Relaxed surfaces of Nd4CS2 (Cmmm)

Miller indices refer to the conventional cell with roughly a = 8.2 Å, b = 11.3 Å, c = 3.9 Å. A slab's termination, or an adsorbate's site, needn't be the most stable one. Unless it was free, the lattice is the bulk crystal's, which may come from another functional.

A (201) slab with N added as an adsorbate (3 C, 1 N, 12 Nd and 6 S atoms, net moment 0.9 μB), relaxed in RPBE with the first 13 atoms held:
22
Lattice="8.08 0 0 0.0189 8.08 0 0 0 21.643" pbc="T T F"
S 5.114 1.03 6.53
S 1.042 5.112 6.53
Nd 6.872 3.295 6.854
Nd 3.311 6.864 6.854
Nd 3.207 3.199 7.048
C 5.14 5.128 7.04
Nd 6.903 6.887 7.051
Nd 4.929 1.217 9.571
C 3.079 3.072 9.571
S 7.119 3.072 9.571
Nd 1.229 4.926 9.571
Nd 4.953 4.942 9.594
S 3.088 7.112 9.571
Nd 1.207 1.204 9.614
Nd 3.11 3.103 12.128
Nd 6.999 6.982 12.147
C 0.53 0.529 12.172
N 1.486 1.483 12.186
Nd 7.362 2.702 12.33
Nd 2.719 7.356 12.33
S 5.035 0.995 12.629
S 1.006 5.033 12.629

A (201) slab (3 C, 12 Nd and 6 S atoms, net moment 2.3 μB), relaxed in RPBE with the first 13 atoms held:
21
Lattice="8.08 0 0 0.0189 8.08 0 0 0 21.643" pbc="T T F"
S 5.114 1.03 6.53
S 1.042 5.112 6.53
Nd 6.872 3.295 6.854
Nd 3.311 6.864 6.854
Nd 3.207 3.199 7.048
C 5.14 5.128 7.04
Nd 6.903 6.887 7.051
Nd 4.929 1.217 9.571
C 3.079 3.072 9.571
S 7.119 3.072 9.571
Nd 1.229 4.926 9.571
Nd 4.953 4.942 9.594
S 3.088 7.112 9.571
Nd 1.203 1.201 9.55
C 1.019 1.016 12.104
Nd 2.95 2.943 12.095
Nd 7.352 7.335 12.091
Nd 7.365 2.846 12.29
Nd 2.863 7.358 12.29
S 5.114 1.031 12.616
S 1.043 5.112 12.616

A (201) slab with H added as an adsorbate (3 C, 1 H, 12 Nd and 6 S atoms, net moment 1.1 μB), relaxed in RPBE with the first 13 atoms held:
22
Lattice="8.08 0 0 0.0189 8.08 0 0 0 21.643" pbc="T T F"
S 5.114 1.03 6.53
S 1.042 5.112 6.53
Nd 6.872 3.295 6.854
Nd 3.311 6.864 6.854
Nd 3.207 3.199 7.048
C 5.14 5.128 7.04
Nd 6.903 6.887 7.051
Nd 4.929 1.217 9.571
C 3.079 3.072 9.571
S 7.119 3.072 9.571
Nd 1.229 4.926 9.571
Nd 4.953 4.942 9.594
S 3.088 7.112 9.571
Nd 1.207 1.214 9.567
C 0.986 0.992 12.094
Nd 3.002 2.992 12.089
H 5.126 4.439 12.089
Nd 7.345 7.348 12.072
Nd 7.294 2.89 12.277
Nd 2.824 7.373 12.282
S 5.097 0.996 12.615
S 1.028 5.116 12.619

A (201) slab with OH added as an adsorbate (3 C, 1 H, 12 Nd, 1 O and 6 S atoms, net moment 1.2 μB), relaxed in RPBE with the first 13 atoms held:
23
Lattice="8.08 0 0 0.0189 8.08 0 0 0 21.643" pbc="T T F"
S 5.114 1.03 6.53
S 1.042 5.112 6.53
Nd 6.872 3.295 6.854
Nd 3.311 6.864 6.854
Nd 3.207 3.199 7.048
C 5.14 5.128 7.04
Nd 6.903 6.887 7.051
Nd 4.929 1.217 9.571
C 3.079 3.072 9.571
S 7.119 3.072 9.571
Nd 1.229 4.926 9.571
Nd 4.953 4.942 9.594
S 3.088 7.112 9.571
Nd 1.21 1.219 9.557
Nd 7.368 7.365 12.04
C 0.985 1.005 12.116
Nd 3.009 2.983 12.085
Nd 7.279 2.893 12.27
Nd 2.793 7.393 12.271
O 5.111 4.501 12.388
S 5.099 0.973 12.603
S 1.035 5.117 12.617
H 5.067 5.131 13.125

A (201) slab with OH added as an adsorbate (3 C, 1 H, 12 Nd, 1 O and 6 S atoms, net moment 1.2 μB), relaxed in RPBE with the first 13 atoms held:
23
Lattice="8.08 0 0 0.0189 8.08 0 0 0 21.643" pbc="T T F"
S 5.114 1.03 6.53
S 1.042 5.112 6.53
Nd 6.872 3.295 6.854
Nd 3.311 6.864 6.854
Nd 3.207 3.199 7.048
C 5.14 5.128 7.04
Nd 6.903 6.887 7.051
Nd 4.929 1.217 9.571
C 3.079 3.072 9.571
S 7.119 3.072 9.571
Nd 1.229 4.926 9.571
Nd 4.953 4.942 9.594
S 3.088 7.112 9.571
Nd 1.213 1.21 9.559
Nd 7.365 7.347 12.037
C 0.995 0.993 12.119
Nd 3.003 2.996 12.087
Nd 7.342 2.829 12.265
Nd 2.846 7.336 12.265
O 4.838 4.827 12.364
S 5.107 1.002 12.614
S 1.014 5.105 12.614
H 5.097 5.085 13.264
